Relaxed point defects in AgBO2 (Cc)

Each is one defect in a periodic cell, named by the atoms that it adds and removes. Nearby atoms may have rearranged, and its site needn't be the most stable one. Unless it was free, the lattice is the bulk crystal's, which may come from another functional.

One Ag vacancy (Ag17B18O36), relaxed in r2SCAN:
71
Lattice="7.173 -6.1548 -4.27 7.173 6.1548 -4.27 4.8355 18.4645 8.76" pbc="T T T"
Ag 11.991 3.137 -6.549
B 10.311 0.675 -6.01
O 10.7 1.862 -5.491
O 9.841 -0.362 -5.237
O 12.126 5.69 -5.102
Ag 9.351 3.005 -4.351
B 9.801 -0.577 -3.86
Ag 15.847 9.085 -3.922
B 7.78 5.537 -3.758
B 12.023 5.518 -3.73
O 6.158 -1.858 -3.361
O 8.159 4.332 -3.264
O 12.386 4.33 -3.196
O 14.44 10.491 -3.11
O 5.483 0.445 -2.967
O 9.464 0.48 -3.04
O 7.325 6.547 -2.948
O 11.559 6.552 -2.949
Ag 8.691 9.329 -2.318
Ag 11.002 3.195 -2.085
Ag 13.109 9.273 -2.053
Ag 6.9 3.197 -2.002
B 5.356 0.609 -1.598
B 7.329 6.724 -1.575
B 11.522 6.701 -1.562
B 13.721 12.965 -1.499
O 5.626 1.818 -1.055
O 7.702 7.922 -1.082
O 11.909 7.887 -1.044
O 14.015 14.179 -0.979
O 9.06 11.844 -0.886
O 11.1 5.641 -0.791
O 6.959 5.67 -0.76
O 13.358 11.897 -0.708
Ag 4.199 2.969 -0.025
Ag 10.53 9.084 -0.012
Ag 6.408 9.112 0.05
Ag 12.553 15.176 0.212
Ag 17.08 15.268 0.216
B 9.03 11.678 0.495
B 6.946 5.527 0.627
B 15.56 17.883 0.593
B 13.365 11.735 0.673
O 2.921 4.352 0.882
O 9.36 10.475 1.013
O 11.146 16.479 1.066
O 15.777 16.653 1.115
O 8.658 12.745 1.278
O 6.604 6.629 1.393
O 15.226 18.969 1.376
O 12.959 12.789 1.459
Ag 8.089 9.39 2.3
Ag 14.387 15.582 2.318
B 2.279 6.77 2.619
B 8.718 12.999 2.656
B 12.944 13.003 2.849
B 10.863 19.067 2.759
O 8.981 14.259 3.022
O 2.647 7.942 3.165
O 11.178 20.302 3.225
O 13.156 14.231 3.342
Ag 11.09 15.427 3.26
O 8.497 11.912 3.495
O 10.551 18.027 3.599
Ag 7.818 15.398 4.319
B 3.872 11.575 4.869
B 10.624 17.826 4.981
O 6.601 16.7 5.443
O 3.689 12.701 5.66
Ag 5.221 15.497 6.469
O 5.512 18.046 7.904

One interstitial H atom (Ag18B18HO36, charge +1), loosely relaxed in r2SCAN:
73
Lattice="7.173 -6.1548 -4.27 7.173 6.1548 -4.27 4.8355 -6.1548 8.76" pbc="T T T"
B 10.212 0.611 -6.03
O 10.685 1.746 -5.499
O 9.742 -0.414 -5.203
H 8.432 -4.822 -4.174
Ag 11.423 -3.164 -4.207
Ag 15.689 -3.18 -4.241
Ag 9.35 2.797 -4.227
B 9.828 -0.546 -3.812
B 7.921 5.318 -3.678
O 10.259 -1.71 -3.288
O 14.485 -1.81 -3.2
O 5.93 -1.607 -3.24
O 8.11 4.126 -3.125
O 7.788 -5.793 -2.976
O 9.448 0.507 -3.018
O 11.442 -5.73 -2.909
Ag 4.66 -2.918 -2.155
Ag 8.919 -2.83 -2.121
Ag 6.671 3.016 -2.095
Ag 13.179 -2.975 -2.031
B 15.881 -5.553 -1.577
B 7.537 -5.517 -1.606
B 4.907 0.574 -1.632
B 9.464 0.644 -1.625
B 11.575 -5.567 -1.533
O 7.71 -4.254 -1.188
O 5.412 1.702 -1.095
O 9.872 1.802 -1.077
O 12.012 -4.395 -1.03
O 16.324 -4.399 -1.027
O 9.054 -0.432 -0.869
O 7.132 -6.552 -0.806
O 4.493 -0.471 -0.833
O 11.239 -6.63 -0.713
Ag 6.375 -3.161 0.045
Ag 10.702 -3.176 0.077
Ag 14.978 -3.244 0.146
B 4.666 -0.617 0.546
B 9.078 -0.6 0.516
B 15.366 -6.808 0.564
B 7.028 -6.74 0.576
B 11.238 -6.748 0.669
O 9.472 -1.78 1.028
O 5.19 -1.75 1.046
O 15.622 -8.025 1.077
O 13.729 -1.858 1.131
O 11.68 -7.896 1.248
O 8.703 0.464 1.311
O 6.656 -5.679 1.38
O 10.782 -5.694 1.423
O 15.011 -5.729 1.36
Ag 10.288 -9.16 2.191
Ag 3.933 -2.964 2.223
Ag 8.146 -2.912 2.221
Ag 12.433 -3.063 2.301
Ag 14.282 -8.842 2.614
B 6.603 -5.497 2.762
B 10.727 -5.522 2.803
O 6.93 -4.288 3.264
O 11.185 -4.383 3.359
O 8.264 -0.453 3.459
O 13.339 -10.731 3.61
O 6.221 -6.549 3.574
O 10.196 -6.536 3.574
O 12.767 -0.707 3.678
Ag 11.983 -8.999 4.339
Ag 5.677 -3.113 4.45
Ag 9.784 -3.23 4.461
B 6.245 -6.793 4.934
B 10.201 -6.674 4.955
O 9.635 -5.696 5.743
O 5.935 -5.744 5.83
B 5.882 -5.772 7.182

One interstitial H atom (Ag18B18HO36, charge -1), loosely relaxed in r2SCAN:
73
Lattice="7.173 -6.1548 -4.27 7.173 6.1548 -4.27 4.8355 -6.1548 8.76" pbc="T T T"
B 10.444 0.614 -5.74
O 10.601 1.865 -5.25
O 10.429 -0.465 -4.891
Ag 11.674 -3.095 -4.329
Ag 9.224 3.108 -4.285
Ag 15.708 -3.084 -4.161
B 7.431 5.67 -3.775
B 10.446 -0.538 -3.488
O 7.985 4.516 -3.348
O 14.578 -1.691 -3.113
O 7.092 -5.625 -2.925
Ag 9.267 -3.241 -2.862
O 11.045 -1.572 -2.889
O 9.809 0.482 -2.808
Ag 6.824 3.19 -2.208
Ag 4.524 -2.874 -2.043
Ag 13.153 -2.858 -1.973
B 11.495 -5.563 -1.686
B 5.261 0.576 -1.734
B 7.399 -5.455 -1.568
B 9.62 0.689 -1.451
B 15.869 -5.591 -1.351
O 8.023 -4.334 -1.165
O 11.8 -4.343 -1.224
O 5.719 1.731 -1.212
O 9.911 1.914 -0.953
O 11.091 -6.595 -0.855
O 5.029 -0.518 -0.924
O 16.314 -4.432 -0.834
O 13.288 -0.446 -0.794
O 7.022 -6.495 -0.743
O 9.132 -0.342 -0.687
O 15.423 -6.64 -0.559
H 2.398 0.775 -0.469
Ag 10.417 -3.172 -0.107
Ag 6.66 -3.118 -0.106
Ag 14.882 -3.263 0.189
B 11.022 -6.69 0.539
B 4.935 -0.682 0.456
B 7.039 -6.662 0.633
B 13.175 -0.688 0.554
B 9.045 -0.587 0.678
B 15.335 -6.857 0.827
O 5.346 -1.85 0.988
O 11.408 -7.824 1.143
O 13.525 -1.893 1.057
O 9.333 -1.828 1.115
O 4.395 0.342 1.207
O 15.369 -8.119 1.29
O 10.57 -5.597 1.261
O 6.671 -5.58 1.413
O 8.661 0.427 1.531
O 15.179 -5.74 1.646
Ag 4.015 -2.95 2.236
Ag 12.201 -3.043 2.181
Ag 10.206 -9.118 2.331
Ag 7.997 -2.877 2.38
B 10.452 -5.421 2.642
B 6.539 -5.476 2.791
Ag 14.073 -8.833 3.039
O 10.909 -4.29 3.218
O 9.841 -6.413 3.377
O 6.823 -4.316 3.405
O 12.054 -0.237 3.626
Ag 11.904 -9.228 4.48
Ag 9.565 -3.325 4.648
B 9.949 -6.721 4.733
Ag 5.575 -3.166 4.711
O 10.1 -8.005 5.062
O 5.513 -5.87 5.673
O 9.913 -5.678 5.653
B 5.818 -5.959 7.017
O 7.109 -5.654 7.368

Be in place of one B atom (Ag18B17BeO36, charge -1), loosely relaxed in r2SCAN:
72
Lattice="7.173 -6.1548 -4.27 7.173 6.1548 -4.27 4.8355 -6.1548 8.76" pbc="T T T"
B 10.206 0.614 -5.895
O 10.593 1.787 -5.36
O 13.996 -0.613 -5.052
O 9.793 -0.444 -5.111
Ag 9.302 3.023 -4.261
Ag 11.451 -3.171 -4.222
Ag 15.791 -3.17 -4.148
Ag 6.984 -3.51 -4.044
B 7.592 5.576 -3.932
B 14.122 -0.691 -3.712
B 9.838 -0.6 -3.728
O 8.064 4.427 -3.376
O 5.89 -1.793 -3.312
O 7.06 -5.737 -3.194
O 10.271 -1.763 -3.206
O 14.608 -1.81 -3.085
O 5.234 0.49 -3.051
O 11.577 -5.722 -2.973
O 9.447 0.456 -2.931
Ag 4.633 -2.954 -2.071
Ag 8.962 -2.992 -2.124
Ag 13.24 -3.018 -2.05
Ag 6.751 3.397 -1.992
Be 7.223 -5.582 -1.665
B 5.216 0.648 -1.667
B 11.61 -5.57 -1.591
B 9.505 0.628 -1.552
B 15.937 -5.537 -1.455
O 12.02 -4.404 -1.058
O 7.799 -4.309 -1.086
O 5.587 1.821 -1.128
O 9.921 1.809 -1.051
O 16.344 -4.368 -0.92
O 4.818 -0.423 -0.887
O 11.226 -6.636 -0.802
O 13.335 -0.472 -0.811
O 9.139 -0.424 -0.74
Ag 6.53 -3.102 -0.015
Ag 10.659 -3.245 0.11
Ag 14.985 -3.169 0.171
B 4.829 -0.604 0.491
B 11.25 -6.788 0.583
B 9.162 -0.594 0.639
B 15.5 -6.762 0.706
O 5.25 -1.78 1
O 11.668 -7.953 1.112
O 13.752 -1.761 1.123
O 15.894 -7.933 1.242
O 9.575 -1.762 1.167
O 6.593 -5.737 1.323
O 10.848 -5.725 1.366
O 8.758 0.464 1.432
O 15.059 -5.708 1.483
Ag 3.94 -2.967 2.164
Ag 8.235 -3.01 2.237
Ag 10.37 -9.094 2.35
Ag 14.531 -9.115 2.346
Ag 12.39 -2.905 2.289
B 6.596 -5.567 2.683
B 10.827 -5.539 2.747
O 7.013 -4.404 3.234
O 13.283 -10.519 3.252
O 11.192 -4.35 3.258
O 12.494 -0.461 3.429
O 10.424 -6.595 3.538
O 8.344 -0.441 3.594
Ag 5.676 -3.22 4.37
Ag 9.925 -3.196 4.511
B 6.17 -6.759 4.835
B 10.41 -6.759 4.925
O 5.763 -5.675 5.58
B 5.742 -5.53 6.967

One interstitial H atom (Ag8B8HO16, net moment 0.9 μB), relaxed in r2SCAN with the lattice free:
33
Lattice="2.6226 6.2964 -4.4646 -7.8631 0.253 0.0549 -16.0535 13.1316 -0.0672" pbc="T T T"
H -8.838 13.488 -4.451
Ag -15.185 15.936 -4.454
Ag -5.381 9.398 -4.374
Ag -1.918 8.563 -4.181
B -10.715 12.989 -4.113
B -20.905 19.012 -4.059
B -6.59 12.047 -3.895
B -16.799 18.514 -3.91
O -9.441 13.314 -3.721
O -20.461 17.892 -3.469
O -16.425 17.319 -3.41
O -5.453 6.914 -3.315
O -6.518 10.827 -3.348
O -1.056 6.48 -3.067
O -11.61 12.748 -3.121
O -14.631 13.452 -3.083
Ag -11.311 10.156 -2.352
Ag -8.458 10.299 -2.323
Ag -17.882 16.141 -2.311
Ag -5.546 3.653 -1.954
B -5.456 7.259 -1.97
B -15.004 13.649 -1.777
B -19.348 13.432 -1.729
B -8.887 6.969 -1.624
O -12.986 8.751 -1.546
O -19.135 14.69 -1.374
O -8.61 8.204 -1.186
O -6.634 1.989 -1.104
O -5.817 6.287 -1.031
O -15.515 12.591 -1.036
O -9.183 5.892 -0.815
O -19.519 12.37 -0.834
Ag -14.18 9.956 -0.301

N in place of one O atom (Ag18B18NO35, charge -1), loosely relaxed in r2SCAN:
72
Lattice="7.173 -6.1548 -4.27 7.173 6.1548 -4.27 4.8355 -6.1548 8.76" pbc="T T T"
B 10.231 0.615 -5.871
O 10.614 1.78 -5.317
O 14.288 -0.561 -5.069
O 9.84 -0.465 -5.105
Ag 11.474 -3.202 -4.273
Ag 9.318 3.036 -4.282
Ag 15.85 -3.211 -4.124
Ag 6.708 -3.721 -3.71
B 9.862 -0.654 -3.725
O 8.092 4.42 -3.381
O 10.248 -1.846 -3.233
O 14.637 -1.827 -3.108
O 5.281 0.522 -3.091
O 11.657 -5.742 -3.021
N 7.281 -5.62 -2.991
O 9.491 0.4 -2.916
Ag 8.955 -3.088 -2.101
Ag 13.23 -2.995 -2.068
Ag 6.871 3.279 -2.094
Ag 4.561 -2.868 -2.034
B 5.291 0.653 -1.708
B 7.431 -5.591 -1.582
B 11.635 -5.572 -1.639
B 15.904 -5.537 -1.452
B 9.532 0.578 -1.54
O 11.986 -4.381 -1.121
O 5.675 1.818 -1.149
O 9.96 1.754 -1.037
O 7.919 -4.491 -0.895
O 16.282 -4.351 -0.94
O 4.904 -0.431 -0.937
O 11.265 -6.638 -0.843
O 13.271 -0.477 -0.804
O 15.494 -6.591 -0.659
O 9.132 -0.466 -0.73
Ag 6.503 -3.231 -0.009
Ag 10.673 -3.238 0.114
Ag 14.959 -3.141 0.172
B 4.877 -0.633 0.441
B 0.488 -0.507 0.419
B 11.249 -6.762 0.547
B 7.049 -6.836 0.569
B 13.293 -0.581 0.585
B 15.491 -6.745 0.726
B 9.141 -0.625 0.651
O 5.23 -1.838 0.927
O 11.632 -7.92 1.108
O 13.776 -1.708 1.15
O 9.535 -1.8 1.181
O 15.879 -7.917 1.266
O 6.543 -5.779 1.303
O 10.848 -5.669 1.294
O 8.738 0.438 1.435
O 15.068 -5.683 1.504
Ag 3.932 -2.989 2.158
Ag 14.477 -9.08 2.348
Ag 8.18 -3.006 2.266
Ag 12.372 -2.81 2.315
Ag 10.415 -9.088 2.423
B 6.525 -5.586 2.674
B 10.776 -5.468 2.671
O 13.116 -10.394 3.183
O 6.922 -4.407 3.193
O 11.122 -4.275 3.184
O 10.333 -6.512 3.453
O 12.482 -0.385 3.498
Ag 5.608 -3.25 4.404
Ag 9.897 -3.154 4.504
B 10.354 -6.719 4.833
O 10.594 -7.943 5.289
O 5.646 -5.675 5.588
B 5.653 -5.455 6.983

N in place of one O atom (Ag18B18NO35, atomic moments summing to 0.8 μB), loosely relaxed in r2SCAN:
72
Lattice="7.173 -6.1548 -4.27 7.173 6.1548 -4.27 4.8355 -6.1548 8.76" pbc="T T T"
B 10.199 0.592 -5.923
O 10.578 1.778 -5.41
O 9.83 -0.473 -5.121
O 14.161 -0.444 -5.11
Ag 7.169 -3.228 -4.22
Ag 11.456 -3.196 -4.217
Ag 15.762 -3.169 -4.204
Ag 9.314 2.97 -4.231
B 7.662 5.529 -3.816
B 9.872 -0.618 -3.738
O 5.949 -1.782 -3.301
O 8.117 4.384 -3.266
O 10.279 -1.79 -3.205
O 14.556 -1.78 -3.202
O 5.166 0.458 -3.051
O 7.172 -5.746 -3.041
O 11.609 -5.699 -2.96
O 9.495 0.454 -2.954
Ag 4.642 -2.968 -2.111
Ag 8.956 -2.98 -2.063
Ag 6.813 3.192 -2.112
Ag 13.24 -2.968 -2.048
B 7.264 -5.534 -1.667
B 5.182 0.62 -1.669
B 11.641 -5.551 -1.575
B 9.53 0.625 -1.573
B 15.894 -5.554 -1.486
N 7.641 -4.239 -1.212
O 5.579 1.8 -1.15
O 9.929 1.811 -1.067
O 12.054 -4.382 -1.047
O 16.292 -4.382 -0.948
O 4.791 -0.435 -0.869
O 11.248 -6.621 -0.795
O 9.153 -0.433 -0.772
O 13.344 -0.443 -0.765
Ag 6.487 -3.104 -0.013
Ag 10.696 -3.218 0.105
Ag 14.934 -3.208 0.169
B 6.988 -6.758 0.542
B 4.838 -0.595 0.513
B 11.227 -6.783 0.588
B 9.144 -0.602 0.609
B 15.455 -6.785 0.671
O 5.275 -1.765 1.027
O 11.603 -7.966 1.113
O 9.531 -1.787 1.125
O 13.732 -1.787 1.141
O 15.853 -7.963 1.194
O 6.587 -5.705 1.337
O 10.818 -5.719 1.369
O 8.738 0.455 1.4
O 15.022 -5.734 1.455
Ag 3.957 -2.951 2.185
Ag 8.176 -2.976 2.221
Ag 10.308 -9.126 2.322
Ag 12.43 -2.956 2.334
Ag 14.518 -9.118 2.363
B 6.585 -5.542 2.717
B 10.808 -5.553 2.752
O 6.99 -4.369 3.248
O 13.309 -10.539 3.328
O 11.191 -4.37 3.272
O 10.401 -6.611 3.54
O 8.302 -0.462 3.559
O 12.518 -0.476 3.562
Ag 5.655 -3.211 4.412
Ag 9.868 -3.214 4.454
B 6.169 -6.764 4.887
B 10.4 -6.764 4.924
O 5.765 -5.702 5.675
B 5.751 -5.559 7.06

N in place of one O atom (Ag18B18NO35, charge +1, atomic moments summing to 1.8 μB), relaxed in r2SCAN:
72
Lattice="7.173 -6.1548 -4.27 7.173 6.1548 -4.27 4.8355 -6.1548 8.76" pbc="T T T"
B 10.24 0.602 -5.931
O 10.599 1.799 -5.414
O 9.883 -0.466 -5.132
Ag 7.176 -3.204 -4.262
Ag 9.301 2.964 -4.253
Ag 11.446 -3.203 -4.229
Ag 15.746 -3.202 -4.193
B 9.881 -0.626 -3.752
B 7.656 5.517 -3.824
O 5.944 -1.813 -3.303
O 8.077 4.352 -3.286
O 10.238 -1.822 -3.228
O 14.55 -1.827 -3.176
O 7.182 -5.759 -3.036
O 5.202 0.444 -3.026
O 9.516 0.443 -2.962
O 11.617 -5.686 -2.944
Ag 4.629 -2.99 -2.169
Ag 8.942 -2.987 -2.058
Ag 6.797 3.165 -2.123
Ag 13.199 -2.967 -2.049
B 7.289 -5.562 -1.667
B 11.622 -5.532 -1.562
B 5.203 0.61 -1.646
B 9.527 0.612 -1.582
B 15.893 -5.542 -1.502
N 7.565 -4.219 -1.229
O 5.585 1.797 -1.123
O 9.897 1.807 -1.071
O 16.258 -4.352 -0.971
O 11.998 -4.343 -1.038
O 7.142 -6.618 -0.807
O 11.243 -6.597 -0.775
O 4.814 -0.445 -0.846
O 9.164 -0.449 -0.78
O 13.388 -0.444 -0.765
Ag 6.407 -3.089 -0.033
Ag 10.688 -3.197 0.135
Ag 14.921 -3.192 0.15
B 4.829 -0.592 0.535
B 7.058 -6.778 0.572
B 11.228 -6.766 0.604
B 9.14 -0.608 0.6
B 15.47 -6.78 0.659
O 11.593 -7.955 1.131
O 5.228 -1.771 1.066
O 9.504 -1.798 1.131
O 13.71 -1.81 1.136
O 15.83 -7.974 1.181
O 6.665 -5.707 1.342
O 10.837 -5.702 1.392
O 15.076 -5.72 1.45
O 8.745 0.454 1.387
Ag 3.905 -2.958 2.186
Ag 8.139 -2.954 2.229
Ag 10.276 -9.114 2.29
Ag 14.522 -9.133 2.348
Ag 12.399 -2.961 2.308
B 6.606 -5.534 2.72
B 10.825 -5.539 2.773
O 6.944 -4.334 3.241
O 13.315 -10.532 3.334
O 11.195 -4.351 3.301
O 8.324 -0.452 3.55
O 10.432 -6.602 3.559
O 12.527 -0.467 3.559
Ag 5.62 -3.189 4.401
Ag 9.867 -3.202 4.457
B 6.183 -6.768 4.884
B 10.418 -6.773 4.939
O 5.794 -5.707 5.675
B 5.765 -5.554 7.057

Cu in place of one B atom (Ag18B17CuO36, charge -2), loosely relaxed in r2SCAN:
72
Lattice="7.173 -6.1548 -4.27 7.173 6.1548 -4.27 4.8355 -6.1548 8.76" pbc="T T T"
O 13.6 0.128 -7.708
B 10.283 0.632 -5.837
O 10.597 1.822 -5.295
O 9.81 -0.429 -5.087
O 13.362 -0.61 -4.914
Ag 9.236 3.045 -4.26
Ag 11.462 -3.21 -4.219
Ag 15.747 -3.053 -4.199
B 7.319 5.464 -4.036
Ag 6.917 -3.67 -3.931
B 9.834 -0.633 -3.711
B 13.871 -0.624 -3.688
O 7.861 4.357 -3.445
O 10.177 -1.843 -3.241
O 14.631 -1.655 -3.116
O 9.49 0.427 -2.89
Ag 8.97 -3.084 -2.055
Ag 13.376 -3.011 -2.107
Ag 4.812 -3.058 -2.039
Cu 7.127 -5.242 -1.871
Ag 6.456 3.683 -1.806
B 11.725 -5.591 -1.666
B 5.171 0.597 -1.729
B 9.536 0.621 -1.515
B 16.056 -5.528 -1.412
O 12.177 -4.434 -1.151
O 5.545 1.75 -1.178
O 4.816 -0.508 -0.961
O 9.851 1.847 -1.04
O 11.323 -6.636 -0.853
O 16.379 -4.315 -0.921
O 9.278 -0.45 -0.689
O 8.187 -4.369 -0.638
Ag 10.722 -3.339 0.069
Ag 6.631 -3.194 0.065
Ag 15.053 -3.149 0.212
B 4.845 -0.678 0.417
B 11.318 -6.773 0.531
B 9.323 -0.612 0.693
B 15.628 -6.761 0.768
O 5.225 -1.869 0.924
O 11.705 -7.943 1.073
O 9.766 -1.768 1.218
O 13.876 -1.734 1.195
O 4.486 0.382 1.227
O 15.871 -7.986 1.27
O 10.93 -5.694 1.298
O 6.497 -5.639 1.39
O 15.221 -5.693 1.544
O 8.911 0.447 1.479
Ag 3.918 -2.991 2.148
Ag 12.432 -2.894 2.248
Ag 10.404 -9.057 2.331
Ag 8.382 -2.999 2.266
Ag 14.491 -9.105 2.405
B 6.673 -5.522 2.734
B 10.832 -5.508 2.679
O 11.205 -4.331 3.205
O 13.231 -10.514 3.29
O 7.141 -4.372 3.287
O 10.345 -6.548 3.438
O 12.483 -0.483 3.365
O 6.336 -6.62 3.509
O 8.502 -0.429 3.654
Ag 5.761 -3.176 4.339
Ag 9.967 -3.247 4.583
B 10.327 -6.761 4.825
B 6.312 -6.74 4.879
O 10.642 -7.961 5.288
O 9.978 -5.688 5.637
O 5.879 -5.643 5.589
B 5.754 -5.528 6.973

Cu in place of one B atom (Ag18B17CuO36, atomic moments summing to 2 μB), loosely relaxed in r2SCAN:
72
Lattice="7.173 -6.1548 -4.27 7.173 6.1548 -4.27 4.8355 -6.1548 8.76" pbc="T T T"
O 13.789 0.292 -7.733
B 10.272 0.664 -5.887
O 10.598 1.861 -5.345
O 14.029 -0.694 -5.064
O 9.816 -0.391 -5.127
Ag 9.249 3.062 -4.268
Ag 11.389 -3.194 -4.216
Ag 6.991 -3.525 -4.068
Ag 15.739 -3.199 -4.139
B 7.393 5.524 -4.078
B 9.782 -0.609 -3.758
B 14.11 -0.721 -3.723
O 7.914 4.429 -3.461
O 10.078 -1.846 -3.305
O 6.001 -1.796 -3.244
O 14.583 -1.84 -3.071
O 11.514 -5.71 -2.967
O 5.358 0.499 -3.019
O 9.453 0.432 -2.914
Ag 4.699 -2.968 -2.072
Ag 13.221 -3.041 -2.048
Ag 8.896 -2.944 -1.997
Ag 6.713 3.406 -2.008
Cu 7.167 -5.294 -1.789
B 11.585 -5.573 -1.585
B 5.25 0.668 -1.642
B 9.505 0.585 -1.535
B 16.011 -5.539 -1.445
O 12.006 -4.402 -1.062
O 5.589 1.847 -1.086
O 9.87 1.778 -1.017
O 16.348 -4.328 -0.949
O 4.791 -0.395 -0.887
O 11.242 -6.64 -0.782
O 13.397 -0.49 -0.84
O 9.202 -0.49 -0.721
O 8.011 -4.161 -0.638
Ag 10.669 -3.28 0.126
Ag 15.01 -3.157 0.149
Ag 6.458 -3.051 0.101
B 4.72 -0.597 0.483
B 11.289 -6.791 0.601
B 15.604 -6.754 0.736
B 9.227 -0.635 0.665
O 5.04 -1.815 0.973
O 11.693 -7.971 1.116
O 13.782 -1.778 1.1
O 9.622 -1.809 1.203
O 15.891 -7.965 1.265
O 6.561 -5.756 1.283
O 10.927 -5.727 1.399
O 8.843 0.436 1.444
O 15.214 -5.671 1.501
Ag 3.812 -2.973 2.201
Ag 12.411 -2.92 2.238
Ag 10.376 -9.103 2.305
Ag 14.49 -9.103 2.348
Ag 8.266 -3.024 2.261
B 6.589 -5.572 2.639
B 10.908 -5.537 2.778
O 13.249 -10.527 3.247
O 6.967 -4.381 3.167
O 11.208 -4.312 3.263
O 12.49 -0.491 3.313
O 10.577 -6.605 3.587
O 8.473 -0.445 3.623
Ag 5.667 -3.218 4.337
Ag 9.92 -3.195 4.511
B 6.241 -6.762 4.804
B 10.536 -6.758 4.973
O 5.886 -5.651 5.534
B 5.766 -5.535 6.914

Cu in place of one B atom (Ag18B17CuO36, charge -1, atomic moments summing to 1 μB), loosely relaxed in r2SCAN:
72
Lattice="7.173 -6.1548 -4.27 7.173 6.1548 -4.27 4.8355 -6.1548 8.76" pbc="T T T"
O 13.759 0.261 -7.712
B 10.265 0.661 -5.886
O 10.611 1.842 -5.335
O 9.799 -0.397 -5.131
O 14.015 -0.699 -5.035
Ag 9.247 3.048 -4.265
Ag 11.409 -3.207 -4.221
Ag 15.781 -3.193 -4.13
B 7.379 5.509 -4.071
Ag 6.896 -3.61 -3.996
B 9.783 -0.611 -3.759
B 14.135 -0.717 -3.695
O 7.9 4.414 -3.464
O 5.981 -1.764 -3.279
O 10.107 -1.837 -3.305
O 5.243 0.491 -3.054
O 11.458 -5.722 -2.999
O 14.635 -1.82 -3.039
O 9.442 0.429 -2.917
Ag 4.703 -2.954 -2.053
Ag 13.252 -3.046 -2.055
Ag 8.917 -2.965 -2.018
Ag 6.693 3.427 -1.941
Cu 7.185 -5.311 -1.777
B 5.183 0.64 -1.67
B 11.563 -5.581 -1.618
B 9.51 0.589 -1.538
B 16.032 -5.528 -1.439
O 12.03 -4.432 -1.098
O 5.585 1.783 -1.097
O 9.896 1.777 -1.031
O 16.384 -4.327 -0.935
O 4.704 -0.421 -0.918
O 11.199 -6.639 -0.81
O 13.399 -0.477 -0.824
O 9.198 -0.477 -0.717
O 8.059 -4.189 -0.64
Ag 10.674 -3.294 0.108
Ag 6.505 -3.046 0.095
Ag 15.031 -3.153 0.166
B 4.694 -0.605 0.458
B 11.266 -6.781 0.574
B 15.602 -6.751 0.735
B 9.255 -0.616 0.67
O 5.091 -1.789 0.965
O 11.712 -7.939 1.095
O 13.806 -1.755 1.119
O 9.688 -1.767 1.212
O 15.889 -7.957 1.263
O 6.588 -5.749 1.305
O 10.877 -5.722 1.367
O 8.861 0.456 1.447
O 15.199 -5.67 1.499
Ag 3.861 -2.973 2.19
Ag 10.412 -9.08 2.317
Ag 8.321 -3.011 2.262
Ag 12.43 -2.915 2.264
Ag 14.486 -9.089 2.371
B 6.619 -5.563 2.662
B 10.865 -5.539 2.75
O 7.022 -4.386 3.191
O 13.207 -10.503 3.251
O 11.223 -4.346 3.254
O 12.475 -0.477 3.323
O 10.479 -6.601 3.546
O 8.478 -0.433 3.621
Ag 5.704 -3.194 4.322
Ag 9.947 -3.213 4.536
B 6.248 -6.75 4.821
B 10.462 -6.753 4.935
O 5.877 -5.639 5.546
B 5.746 -5.517 6.925

Cu in place of one B atom (Ag18B17CuO36, charge -4), loosely relaxed in r2SCAN:
72
Lattice="7.173 -6.1548 -4.27 7.173 6.1548 -4.27 4.8355 -6.1548 8.76" pbc="T T T"
O 13.774 0.258 -7.758
Ag 13.103 -2.251 -6.379
B 10.358 0.575 -5.914
O 10.61 1.802 -5.422
O 10.125 -0.544 -5.138
O 13.326 -0.521 -4.936
Ag 15.292 -2.951 -4.461
Ag 9.206 3.099 -4.504
Ag 11.472 -3.2 -4.105
B 7.4 5.512 -4.103
Ag 7.048 -3.548 -4.019
B 9.902 -0.643 -3.778
B 13.635 -0.684 -3.649
O 7.75 4.305 -3.586
O 10.175 -1.804 -3.155
O 6.216 -1.774 -3.097
O 14.183 -1.845 -3.111
O 9.447 0.479 -3.135
O 5.247 0.396 -2.895
O 11.757 -5.774 -2.808
Ag 5.064 -3.16 -1.881
Ag 9.028 -3 -1.87
B 9.165 0.882 -1.857
Cu 7.203 -5.185 -1.841
Ag 13.085 -3.03 -1.745
B 15.358 -5.705 -1.581
O 9.346 2.193 -1.556
B 5.324 0.613 -1.526
B 11.607 -5.639 -1.424
O 15.943 -4.571 -1.163
O 5.612 1.829 -1.055
O 8.66 0.019 -0.918
O 11.877 -4.486 -0.811
O 11.143 -6.763 -0.746
O 14.928 -6.678 -0.698
O 5.077 -0.483 -0.699
O 8.271 -4.419 -0.54
Ag 15.204 -3.224 0.249
Ag 6.865 -3.178 0.389
B 9.038 0.236 0.424
B 11.094 -7.08 0.607
B 15.36 -6.844 0.629
Ag 10.153 -3.734 0.665
B 5.062 -0.653 0.671
O 10.309 0.483 0.766
O 11.555 -8.288 1.018
O 5.446 -1.838 1.199
O 7.988 0.159 1.345
O 10.565 -6.212 1.515
O 6.264 -5.755 1.498
O 15.174 -5.772 1.47
Ag 10.905 -1.348 1.817
Ag 10.221 -9.617 2.012
Ag 3.839 -2.918 2.016
Ag 14.719 -9.125 2.289
B 6.725 -5.566 2.784
B 10.976 -6.235 2.892
Ag 11.619 -3.6 2.97
Ag 8.954 -2.936 2.974
O 7.153 -4.333 3.143
O 12.119 -5.699 3.295
O 13.509 -10.436 3.422
O 6.696 -6.65 3.65
O 10.08 -6.848 3.76
Ag 5.739 -3.276 4.235
B 6.886 -6.717 5.029
B 10.421 -6.876 5.12
O 8.726 -1.88 5.209
O 7.333 -7.801 5.65
O 6.532 -5.562 5.731
B 6.131 -5.443 7.045
O 5.51 -6.529 7.605
